Relaxed structures from a DFT study of a neutral B atom on Si's site in H-covered 4H-SiC(11-20)

They can include metastable forms and reference structures, such as a clean host or a free molecule. Learned potentials proposed many of the starting structures, and made any amorphous part.

A slab (BC64H32Si63, net moment 1 μB), relaxed in r2SCAN+rVV10 with the first 32 atoms held:
160
Lattice="10.6518 0 0 0 10.0684 0 0 0 25" pbc="T T F"
H 2.848 2.021 6
H 8.174 2.021 6
H 1.073 4.538 6
H 6.399 4.538 6
H 4.253 7.055 6
H 9.579 7.055 6
H 0.702 9.572 6
H 6.028 9.572 6
H 0.509 2.25 6.335
H 5.835 2.25 6.335
H 4.06 4.767 6.335
H 9.386 4.767 6.335
H 1.266 7.284 6.335
H 6.592 7.284 6.335
H 3.041 9.801 6.335
H 8.367 9.801 6.335
Si 0 0 7.217
Si 5.326 0 7.217
C 0 1.89 7.217
C 5.326 1.89 7.217
Si 3.551 2.517 7.217
Si 8.877 2.517 7.217
C 3.551 4.407 7.217
C 8.877 4.407 7.217
Si 1.775 5.034 7.217
Si 7.101 5.034 7.217
C 1.775 6.924 7.217
C 7.101 6.924 7.217
Si 3.551 7.551 7.217
Si 8.877 7.551 7.217
C 3.551 9.441 7.217
C 8.877 9.441 7.217
Si 2.66 0.004 8.744
Si 7.976 0.004 8.735
C 7.984 1.893 8.738
Si 0.895 2.522 8.739
Si 6.212 2.521 8.738
C 6.215 4.398 8.737
Si 9.771 5.038 8.743
C 4.44 6.925 8.734
C 9.765 6.928 8.741
Si 0.887 7.555 8.738
Si 6.206 7.554 8.736
C 0.884 9.436 8.743
C 6.208 9.434 8.741
C 2.668 1.903 8.75
C 0.902 4.401 8.752
Si 4.441 5.036 8.768
Si 10.644 0.001 10.273
C 5.323 1.887 10.269
C 10.645 1.892 10.269
Si 8.866 2.519 10.273
Si 3.56 2.556 10.291
C 8.862 4.404 10.275
Si 1.811 5.035 10.29
Si 7.056 5.035 10.287
C 1.774 6.923 10.27
C 7.095 6.923 10.267
Si 3.567 7.518 10.29
Si 8.869 7.551 10.274
C 3.55 9.419 10.275
C 8.867 9.438 10.271
Si 5.317 10.065 10.274
C 3.616 4.443 10.366
C 2.661 1.888 11.802
C 7.97 1.896 11.805
Si 0.886 2.514 11.802
Si 6.18 2.55 11.804
C 0.889 4.399 11.802
C 6.12 4.431 11.804
Si 9.757 5.034 11.803
B 4.385 5.055 11.797
C 4.429 6.797 11.801
C 9.764 6.925 11.805
Si 6.185 7.513 11.805
Si 0.893 7.551 11.804
C 0.884 9.437 11.804
C 6.198 9.414 11.805
Si 2.667 10.065 11.803
Si 7.971 10.065 11.806
C 3.616 4.441 13.233
Si 10.649 0 13.338
C 5.323 1.887 13.34
C 10.644 1.892 13.337
Si 8.864 2.518 13.336
Si 3.559 2.554 13.313
C 8.861 4.403 13.332
Si 1.809 5.035 13.313
Si 7.056 5.034 13.319
C 1.777 6.923 13.336
C 7.098 6.923 13.342
Si 3.571 7.517 13.318
Si 8.873 7.55 13.339
C 3.554 9.417 13.331
C 8.87 9.437 13.34
Si 5.323 10.064 13.338
Si 4.439 5.037 14.825
Si 2.669 0.002 14.863
Si 7.987 0.001 14.878
C 2.67 1.902 14.857
C 7.987 1.893 14.878
Si 0.892 2.519 14.867
Si 6.21 2.517 14.872
C 0.901 4.405 14.856
C 6.216 4.401 14.874
Si 9.765 5.037 14.863
C 4.443 6.927 14.874
C 9.766 6.929 14.873
Si 0.894 7.552 14.872
Si 6.215 7.551 14.876
C 0.889 9.439 14.872
C 6.213 9.438 14.876
Si 5.322 0.003 16.409
Si 10.65 0.004 16.408
C 0.001 1.893 16.408
C 5.323 1.89 16.412
Si 3.556 2.526 16.394
Si 8.883 2.524 16.407
C 3.554 4.405 16.381
C 8.883 4.404 16.408
Si 1.786 5.037 16.395
Si 7.109 5.037 16.402
C 1.782 6.926 16.41
C 7.108 6.925 16.413
Si 3.551 7.558 16.402
Si 8.876 7.558 16.409
C 3.552 9.44 16.408
C 8.879 9.439 16.415
Si 2.662 0.018 17.931
Si 7.986 0.016 17.938
C 2.649 1.891 17.907
C 7.974 1.888 17.917
Si 0.898 2.528 17.927
Si 6.22 2.526 17.93
C 0.869 4.389 17.901
C 6.19 4.387 17.904
Si 4.444 5.048 17.91
Si 9.775 5.05 17.931
C 4.458 6.92 17.911
C 9.787 6.922 17.917
Si 0.888 7.56 17.931
Si 6.21 7.558 17.933
C 0.917 9.423 17.91
C 6.241 9.421 17.912
H 3.16 2.263 18.803
H 8.479 2.26 18.815
H 1.385 4.739 18.805
H 6.694 4.74 18.813
H 3.948 7.282 18.811
H 9.279 7.291 18.815
H 0.404 9.77 18.816
H 5.728 9.768 18.819
H 3.747 4.577 19.143
H 0.21 2.06 19.168
H 5.533 2.058 19.172
H 9.089 4.582 19.171
H 1.577 7.091 19.171
H 6.897 7.089 19.174
H 3.351 9.625 19.172
H 8.674 9.621 19.179
